Relaxed crystal structures

Sr2CaWO6 (Fm-3m), relaxed in r2SCAN:
{"group": "Fm-3m", "cell": {"a": 8.262}, "sites": [["Sr", "8c", 0.25, 0.25, 0.25], ["Ca", "4a", 0, 0, 0], ["W", "4b", 0.5, 0.5, 0.5], ["O", "24e", 0.2687, 0, 0]]}

Sr2LuNbO6 (Fm-3m), relaxed in r2SCAN:
{"group": "Fm-3m", "cell": {"a": 8.263}, "sites": [["Sr", "8c", 0.25, 0.25, 0.25], ["Lu", "4a", 0, 0, 0], ["Nb", "4b", 0.5, 0.5, 0.5], ["O", "24e", 0.2607, 0, 0]]}

Sr2LuNbO6 (I4mm), relaxed in r2SCAN:
{"group": "I4mm", "cell": {"a": 5.832, "c": 8.323}, "sites": [["Sr", "4b", 0, 0.5, 0.284], ["Lu", "2a", 0, 0, 0.0171], ["Nb", "2a", 0, 0, 0.5146], ["O", "2a", 0, 0, 0.2697], ["O", "2a", 0, 0, 0.7477], ["O", "8c", 0.2608, 0.2608, -0.0009]]}

BaSr2WO6 (F-43m), relaxed in r2SCAN:
{"group": "F-43m", "cell": {"a": 8.557}, "sites": [["Ba", "4c", 0.25, 0.25, 0.25], ["Sr", "4d", 0.75, 0.75, 0.75], ["Sr", "4a", 0, 0, 0], ["W", "4b", 0.5, 0.5, 0.5], ["O", "24f", 0.276, 0, 0]]}

BaSr2WO6 (I-4), relaxed in r2SCAN:
{"group": "I-4", "cell": {"a": 5.939, "c": 8.665}, "sites": [["Ba", "2c", 0, 0.5, 0.25], ["Sr", "2d", 0, 0.5, 0.75], ["Sr", "2a", 0, 0, 0], ["W", "2b", 0, 0, 0.5], ["O", "4e", 0, 0, 0.2764], ["O", "8g", 0.2147, 0.3482, -0.0128]]}

Sr2YNbO6 (I4mm), relaxed in r2SCAN:
{"group": "I4mm", "cell": {"a": 5.878, "c": 8.472}, "sites": [["Sr", "4b", 0, 0.5, 0.298], ["Y", "2a", 0, 0, 0.0238], ["Nb", "2a", 0, 0, 0.5195], ["O", "2a", 0, 0, 0.2749], ["O", "2a", 0, 0, 0.7476], ["O", "8c", 0.2633, 0.2633, -0.0026]]}

BaSr2TeO6 (I-4), relaxed in r2SCAN:
{"group": "I-4", "cell": {"a": 5.978, "c": 8.624}, "sites": [["Ba", "2c", 0, 0.5, 0.25], ["Sr", "2d", 0, 0.5, 0.75], ["Sr", "2a", 0, 0, 0], ["Te", "2b", 0, 0, 0.5], ["O", "4e", 0, 0, 0.2757], ["O", "8g", 0.2199, 0.3393, -0.0084]]}
